Relaxed surfaces of SnIrO4 (Cmmm)

Miller indices refer to the conventional cell with roughly a = 6.6 Å, b = 6.6 Å, c = 3.2 Å. A slab's termination, or an adsorbate's site, needn't be the most stable one. Unless it was free, the lattice is the bulk crystal's, which may come from another functional.

A (311) slab (12 Ir, 48 O and 12 Sn atoms), relaxed in r2SCAN:
72
Lattice="7.8973 0 0 -2.7205 10.0169 0 0 0 24.0785" pbc="T T F"
O 4.85 3.106 6.034
O -0.459 8.114 6.034
Sn 0.023 0.141 7.59
Ir 5.229 2.508 7.562
Sn 2.612 5.149 7.59
Ir -0.08 7.516 7.562
O 3.389 1.661 7.661
O 5.977 6.669 7.661
O 6.976 3.034 7.967
O 1.667 8.042 7.967
O 5.934 0.712 8.155
O 0.625 5.721 8.155
O 1.887 3.574 8.919
O 4.475 8.582 8.919
O 0.889 0.975 9.337
O 3.477 5.983 9.337
Ir 2.697 1.826 9.413
Sn -0.013 4.245 9.386
Ir 5.285 6.834 9.413
Sn 2.575 9.253 9.386
O 4.524 2.588 9.53
O -0.785 7.596 9.53
O 3.472 0.059 9.942
O 6.06 5.067 9.942
O -0.711 2.841 10.732
O 1.878 7.85 10.732
O 6.169 0.241 11.056
O 0.86 5.249 11.056
Ir 0.078 1.098 11.18
Sn 5.322 3.601 11.167
Ir 2.667 6.106 11.18
Sn 0.013 8.609 11.167
O 1.879 1.968 11.286
O 4.468 6.976 11.286
O 3.474 4.365 11.665
O -1.835 9.374 11.665
O 4.562 2.139 12.414
O -0.746 7.147 12.414
O 6.157 4.536 12.792
O 0.848 9.544 12.792
Ir 5.37 0.398 12.899
Sn 2.715 2.903 12.912
Ir 0.061 5.406 12.899
Sn 5.303 7.911 12.912
O 7.176 1.255 13.022
O 1.867 6.263 13.022
O 0.85 3.662 13.346
O 3.438 8.671 13.346
O 1.976 1.437 14.137
O 4.565 6.445 14.137
O 3.512 3.916 14.548
O -1.797 8.924 14.548
O 4.559 0.52 14.742
Sn 0.152 2.259 14.692
Ir 5.34 4.678 14.665
O -0.75 5.529 14.742
Sn 2.74 7.267 14.692
Ir 0.031 9.687 14.665
O 6.149 2.93 15.16
O 0.84 7.938 15.159
O 7.411 0.783 15.923
O 2.102 5.791 15.923
O 1.06 3.47 16.112
O 3.648 8.479 16.112
O 4.648 4.844 16.418
O -0.661 9.851 16.418
Sn 5.425 1.354 16.489
Ir 2.807 3.997 16.517
Sn 0.116 6.363 16.489
Ir 5.396 9.005 16.516
O 3.186 3.398 18.045
O -2.123 8.406 18.044

A (110) slab (4 Ir, 16 O and 4 Sn atoms), relaxed in r2SCAN with the first 12 atoms held:
24
Lattice="3.1961 0 0 0 4.6375 0 0 0 32.3423" pbc="T T F"
O 0 1.466 11.804
Ir 1.598 2.32 12.658
O 0 3.174 13.512
O 1.598 0.913 14.067
Sn 0 0.002 14.98
O 1.598 3.729 15.894
O 0 1.468 16.448
Ir 1.598 2.322 17.302
O 0 3.176 18.156
O 1.598 0.916 18.711
Sn 0 0.005 19.624
O 1.598 3.731 20.538
O 0 1.63 7.108
Ir 1.598 2.288 8.014
O 0 3.251 8.837
O 1.598 0.973 9.453
Sn 0 4.631 10.348
O 1.598 3.738 11.244
O 0 1.458 21.114
Ir 1.598 2.324 21.955
O 0 3.196 22.797
O 1.598 1.016 23.426
Sn 0 4.567 24.301
O 1.598 3.961 25.332

A (130) slab (12 Ir, 48 O and 12 Sn atoms), relaxed in r2SCAN:
72
Lattice="6.3923 0 0 0 10.3839 0 0 0 26.7649" pbc="T T F"
Sn 0 6.354 7.153
O 3.196 4.162 7.663
O 0 4.291 7.716
O 1.592 9.987 7.982
O 4.801 9.987 7.982
Ir 1.625 3.19 8.248
Ir 4.767 3.19 8.248
O 1.556 6.623 8.547
O 4.836 6.623 8.547
O 0 2.041 8.59
O 3.196 2.03 8.633
Sn 0 0.005 9.096
Sn 3.196 10.339 9.088
O 3.196 8.406 9.95
O 0 8.422 9.954
O 1.596 3.813 10.08
O 4.796 3.813 10.08
Ir 1.596 7.25 10.258
Ir 4.796 7.25 10.258
O 1.603 0.407 10.464
O 4.789 0.407 10.464
O 3.196 6.124 10.735
O 0 6.137 10.77
Sn 0 4.159 11.359
Sn 3.196 4.16 11.356
O 0 2.179 11.918
O 3.196 2.182 11.922
O 1.606 7.893 12.158
O 4.786 7.893 12.158
Ir 1.599 1.024 12.291
Ir 4.794 1.024 12.291
O 1.599 4.533 12.562
O 4.793 4.533 12.562
O 0 10.277 12.717
O 3.196 10.278 12.721
Sn 0 8.307 13.373
Sn 3.196 8.314 13.391
O 0 6.343 14.043
O 3.196 6.344 14.047
O 1.597 1.704 14.202
O 4.795 1.704 14.202
Ir 1.598 5.213 14.473
Ir 4.795 5.213 14.473
O 1.59 8.728 14.607
O 4.802 8.728 14.607
O 0 4.055 14.842
O 3.196 4.059 14.846
Sn 0 2.077 15.407
Sn 3.196 2.078 15.405
O 0 0.113 16.029
O 3.196 0.1 15.994
O 1.593 5.831 16.3
O 4.799 5.831 16.3
Ir 1.6 9.371 16.506
Ir 4.792 9.371 16.506
O 1.6 2.424 16.683
O 4.792 2.424 16.683
O 0 8.215 16.815
O 3.196 8.199 16.811
Sn 3.196 6.232 17.667
Sn 0 6.281 17.676
O 0 4.207 18.13
O 3.196 4.195 18.173
O 1.64 9.999 18.218
O 4.753 9.999 18.218
Ir 1.571 3.047 18.516
Ir 4.821 3.047 18.516
O 1.604 6.633 18.782
O 4.788 6.633 18.782
O 3.196 1.946 19.049
O 0 2.075 19.102
Sn 3.196 10.267 19.611

A (510) slab (8 Ir, 32 O and 8 Sn atoms), relaxed in r2SCAN with the first 21 atoms held:
48
Lattice="3.1961 0 0 0 16.7244 0 0 0 25.7031" pbc="T T F"
O 0 9.887 10.816
Ir 1.598 3.217 10.92
O 0 13.272 11.023
O 1.598 1.265 11.31
Sn 0 0 11.564
O 1.598 15.459 11.817
O 0 3.453 12.104
Ir 1.598 13.507 12.208
O 0 6.838 12.311
O 1.598 11.556 12.598
Sn 0 10.29 12.852
O 1.598 9.025 13.105
O 0 13.743 13.392
Ir 1.598 7.073 13.495
O 0 0.404 13.599
O 1.598 5.122 13.886
Sn 0 3.857 14.139
O 1.598 2.591 14.393
O 0 7.309 14.68
Ir 1.598 0.64 14.783
O 0 10.694 14.887
O 0 16.424 7.249
Ir 1.598 16.146 8.311
O 0 9.536 8.432
O 1.598 14.153 8.369
O 1.598 11.691 9.091
Sn 0 12.978 9.063
Ir 1.598 9.696 9.55
O 0 16.055 9.584
O 0 2.999 9.794
O 1.598 7.679 9.833
O 1.598 5.194 10.383
Sn 0 6.485 10.362
Sn 0 14.129 15.335
O 1.598 15.418 15.319
O 1.598 12.948 15.835
O 0 0.855 15.974
Ir 1.598 10.95 16.143
O 0 4.327 16.189
Sn 0 7.701 16.621
O 1.598 8.992 16.615
O 1.598 6.543 17.158
O 0 11.171 17.252
Ir 1.598 4.519 17.445
O 1.598 2.582 17.834
Sn 0 1.213 17.97
O 1.598 0.138 18.521
O 0 4.758 18.546

A (010) slab (8 Ir, 32 O and 8 Sn atoms), relaxed in r2SCAN:
48
Lattice="3.1961 0 0 0 13.1296 0 0 0 26.7429" pbc="T T F"
O 1.598 6.555 7.138
O 1.598 13.12 7.138
Sn 0 6.556 8.295
Sn 0 13.121 8.295
O 0 2.092 8.46
Ir 1.598 3.273 8.545
O 0 4.458 8.465
O 0 8.657 8.46
Ir 1.598 9.838 8.545
O 0 11.022 8.465
O 1.598 6.563 9.756
O 1.598 13.128 9.756
O 1.598 3.28 10.466
O 1.598 9.845 10.466
O 0 1.219 11.717
O 0 5.346 11.717
Ir 1.598 6.563 11.675
O 0 7.783 11.717
O 0 11.911 11.717
Ir 1.598 13.128 11.675
Sn 0 3.281 11.783
Sn 0 9.846 11.783
O 1.598 3.289 13.043
O 1.598 9.854 13.043
O 1.598 0.008 13.699
O 1.598 6.573 13.699
Sn 0 0.016 14.96
O 0 2.078 15.026
O 0 4.516 15.026
Sn 0 6.581 14.96
O 0 8.643 15.026
O 0 11.08 15.026
Ir 1.598 3.299 15.068
Ir 1.598 9.863 15.068
O 1.598 0.017 16.277
O 1.598 6.582 16.277
O 1.598 3.299 16.987
O 1.598 9.863 16.987
Ir 1.598 0.024 18.198
Ir 1.598 6.588 18.198
O 0 1.204 18.283
O 0 5.404 18.278
O 0 7.769 18.283
O 0 11.969 18.278
Sn 0 3.306 18.448
Sn 0 9.871 18.448
O 1.598 3.306 19.605
O 1.598 9.871 19.605

A (201) slab (10 Ir, 40 O and 10 Sn atoms, net moment 4.4 μB), relaxed in r2SCAN:
60
Lattice="5.6322 0 0 -2.0009 10.6748 0 0 0 25.7695" pbc="T T F"
Sn -1.9 10.665 7.126
O 4.426 3.018 8.014
O 0.406 8.5 8.045
O 0.034 5.759 8.226
O 3.953 0.397 8.263
O 1.743 3.518 8.306
O 3.433 8.929 8.297
Ir -0.99 7.287 8.439
Ir 2.886 2.078 8.453
O 1.239 0.841 8.65
O 3.005 6.278 8.664
Sn 0.035 4.042 9.307
Sn 1.741 9.333 9.357
O 2.643 1.778 10.339
O -1.259 7.212 10.351
O 3.985 4.446 10.548
Ir 0.975 0.692 10.601
O -0.117 2.352 10.585
Ir 2.795 6.054 10.575
O 1.642 7.67 10.62
O 0.132 9.762 10.62
O 1.201 4.906 10.856
O 2.968 10.238 10.894
Sn 3.875 2.785 11.738
Sn 0.016 8.088 11.788
O 0.795 0.567 12.568
O 2.602 5.883 12.596
O 3.684 1.071 12.88
O 2.17 3.149 12.857
Ir 1.005 4.764 12.885
O -0.16 6.379 12.913
O 3.959 8.457 12.889
Ir 2.821 10.101 12.885
O -0.591 3.645 13.174
O 1.215 8.96 13.202
Sn 1.995 1.44 13.982
Sn 3.768 6.743 14.032
O 0.809 4.622 14.914
O 2.674 9.965 14.876
O 0.369 1.858 15.15
O -0.122 10.44 15.149
Ir 4.848 3.473 15.194
O 3.657 5.081 15.221
O 2.127 7.176 15.185
Ir 1.035 8.836 15.168
O 3.27 2.315 15.419
O -0.632 7.749 15.43
Sn 0.27 0.194 16.413
Sn 1.975 5.486 16.463
O 4.638 3.249 17.106
O 0.772 8.686 17.12
Ir 3 2.241 17.33
Ir -0.875 7.449 17.317
O 4.21 0.599 17.473
O 1.977 3.769 17.543
O 0.268 6.01 17.464
O 3.689 9.131 17.507
O 1.605 1.028 17.725
O 3.216 6.51 17.756
Sn 1.909 9.537 18.643

A (310) slab (6 Ir, 24 O and 6 Sn atoms, net moment 0.6 μB), relaxed in r2SCAN with the first 16 atoms held:
36
Lattice="3.1961 0 0 0 10.3798 0 0 0 27.285" pbc="T T F"
O 1.598 7.07 11.31
O 0 1.41 11.61
Sn 0 8.295 11.718
O 0 4.799 11.825
O 1.598 9.519 12.125
Ir 1.598 1.027 12.755
O 1.598 2.916 13.385
O 0 7.635 13.685
Sn 0 4.14 13.792
O 0 0.644 13.9
O 1.598 5.364 14.2
Ir 1.598 7.252 14.83
O 1.598 9.14 15.46
O 0 3.48 15.76
Sn 0 10.365 15.867
O 0 6.869 15.975
O 1.598 5.161 6.911
O 0 9.75 7.463
Sn 0 6.16 7.588
O 1.598 7.5 7.889
Ir 1.598 9.372 8.521
O 1.598 0.963 9.066
O 0 5.565 9.527
Sn 0 2.048 9.729
O 0 9.018 9.745
O 1.598 3.331 9.912
Ir 1.598 5.194 10.679
O 1.598 1.191 16.343
Ir 1.598 3.096 16.968
O 1.598 5.019 17.709
O 0 9.4 17.735
Sn 0 6.299 17.872
O 0 2.758 18.054
O 1.598 7.375 18.713
Ir 1.598 9.348 19.011
O 0 9.51 20.095

A (110) slab (8 Ir, 32 O and 8 Sn atoms), relaxed in r2SCAN:
48
Lattice="4.6375 0 0 0 6.3923 0 0 0 32.897" pbc="T T F"
Sn 4.59 0 7.142
O 3.553 1.553 8.098
O 3.553 4.84 8.098
O 1.349 0 8.712
O 1.385 3.196 8.724
Ir 2.319 1.626 9.447
Ir 2.319 4.766 9.447
O 3.163 3.196 10.349
O 3.14 0 10.37
O 0.94 1.608 10.912
O 0.94 4.784 10.912
Sn 4.635 0 11.786
Sn 0.007 3.196 11.807
O 3.731 1.599 12.724
O 3.731 4.793 12.724
O 1.465 0 13.272
O 1.469 3.196 13.279
Ir 2.322 1.597 14.125
Ir 2.322 4.795 14.125
O 3.176 0 14.979
O 3.177 3.196 14.98
O 0.918 1.598 15.535
O 0.918 4.795 15.535
Sn 0.004 0 16.449
Sn 0.005 3.196 16.448
O 3.729 1.599 17.361
O 3.729 4.794 17.361
O 1.469 0 17.916
O 1.47 3.196 17.917
Ir 2.325 1.599 18.771
Ir 2.325 4.793 18.771
O 3.178 0 19.618
O 3.181 3.196 19.624
O 0.916 1.597 20.173
O 0.916 4.795 20.173
Sn 0.003 0 21.09
Sn 0.011 3.196 21.111
O 3.706 1.588 21.984
O 3.706 4.804 21.984
O 1.483 0 22.549
O 1.506 3.196 22.528
Ir 2.328 1.57 23.45
Ir 2.328 4.822 23.45
O 3.263 0 24.173
O 3.299 3.196 24.184
O 1.095 1.644 24.8
O 1.095 4.749 24.8
Sn 0.056 3.196 25.755

A (312) slab (10 Ir, 40 O and 10 Sn atoms, net moment 0.1 μB), relaxed in r2SCAN with the first 21 atoms held:
60
Lattice="5.6322 0 0 1.8175 9.6534 0 0 0 26.798" pbc="T T F"
O 4.429 7.75 11.09
O 1.661 8.275 11.273
Ir 2.819 6.702 11.657
O 3.977 5.13 12.041
O 1.209 5.654 12.224
Sn 5.636 8.937 12.29
O 2.613 2.565 12.356
O 5.477 3.09 12.539
Ir 1.003 1.517 12.923
O 3.979 9.598 13.307
O 5.026 0.469 13.49
Sn 3.82 3.752 13.556
O 2.615 7.034 13.622
O 5.479 7.558 13.805
Ir 6.637 5.986 14.189
O 2.163 4.413 14.574
O 5.028 4.938 14.757
Sn 3.822 8.22 14.822
O 0.799 1.849 14.888
O 3.664 2.373 15.071
Ir 4.822 0.801 15.455
Sn 1.883 0.758 7.159
O 6.194 3.954 7.332
O 3.44 4.399 7.401
O 4.369 6.892 7.356
Ir 4.657 3.073 7.967
O 5.774 1.407 8.229
O 3.04 1.905 8.467
Sn 1.859 5.031 8.486
O 6.157 8.439 8.611
O 3.464 8.997 8.728
Ir 4.611 7.399 9.033
O 5.813 5.833 9.473
O 2.998 6.347 9.659
Sn 7.403 9.615 9.691
O 4.399 3.271 9.88
O 1.647 3.763 10.056
Ir 2.806 2.196 10.421
O 3.991 0.683 10.803
O 1.197 1.155 10.971
Sn 5.644 4.501 11.041
O 2.143 8.877 15.823
O 5 9.479 15.982
Sn 1.994 3.026 16.108
O 6.457 6.329 16.158
O 3.668 6.858 16.371
Ir 4.866 5.265 16.727
O 5.99 3.686 17.13
O 3.263 4.225 17.301
O 4.597 1.107 17.403
Sn 1.973 7.561 17.435
O 1.88 1.659 17.643
Ir 4.769 9.617 17.89
O 5.914 8.24 18.351
O 3.208 8.807 18.51
Sn 5.773 2.23 18.705
O 4.722 5.568 18.653
O 1.853 6.103 18.869
Ir 3.102 4.805 19.193
O 2.934 3.915 20.622

A (131) slab (12 Ir, 48 O and 12 Sn atoms), relaxed in r2SCAN:
72
Lattice="7.8973 0 0 2.726 10.0197 0 0 0 24.1185" pbc="T T F"
O 4.314 3.291 7.097
O 9.625 8.301 7.097
O 6.207 0.932 7.591
O 3.621 5.942 7.591
O 7.13 4.117 7.84
O 4.544 9.127 7.84
Ir 2.778 2.682 7.866
Sn 5.349 4.999 7.88
Ir 8.09 7.692 7.866
Sn 2.763 10.009 7.88
O 0.914 1.885 8.188
O 6.226 6.895 8.188
O 1.746 4.027 8.771
O 7.058 9.037 8.771
O 3.443 1.551 9.246
O 8.754 6.561 9.246
Sn 5.367 0.756 9.381
Ir 7.908 3.262 9.375
Sn 2.782 5.766 9.381
Ir 5.323 8.272 9.375
O 4.556 4.759 9.728
O 9.868 9.769 9.728
O 6.156 2.53 10.037
O 3.571 7.539 10.037
O 7.181 4.615 10.666
O 4.595 9.625 10.666
O 0.909 2.353 10.979
O 6.221 7.363 10.979
Sn 2.713 1.386 11.228
Sn 8.025 6.396 11.228
O 4.551 0.513 11.267
Ir 5.39 3.898 11.263
O 1.965 5.522 11.267
Ir 2.804 8.908 11.263
O 3.567 3.206 11.728
O 8.878 8.216 11.728
O 7.19 0.313 12.39
O 4.605 5.323 12.39
Sn 8.044 2.133 12.89
O 6.206 3.007 12.852
Ir 2.781 4.631 12.856
Sn 5.458 7.143 12.89
O 3.621 8.016 12.852
Ir 8.093 9.641 12.856
O 1.95 1.166 13.14
O 7.262 6.176 13.14
O 8.888 3.914 13.453
O 6.302 8.924 13.453
O 4.6 0.99 14.081
O 2.015 5.999 14.081
O 3.615 3.77 14.391
O 8.927 8.78 14.391
Ir 2.849 0.257 14.743
Sn 5.39 2.763 14.737
Ir 8.16 5.267 14.743
Sn 2.804 7.773 14.737
O 7.314 1.968 14.872
O 4.729 6.978 14.872
O 6.425 4.502 15.348
O 3.839 9.512 15.348
O 1.945 1.634 15.931
O 7.257 6.644 15.931
Sn 2.822 3.53 16.239
Sn 8.134 8.539 16.239
Ir 7.979 0.837 16.252
O 8.938 4.412 16.279
Ir 5.393 5.847 16.252
O 6.353 9.422 16.279
O 4.55 2.587 16.528
O 9.862 7.597 16.528
O 6.443 0.228 17.021
O 3.858 5.238 17.021
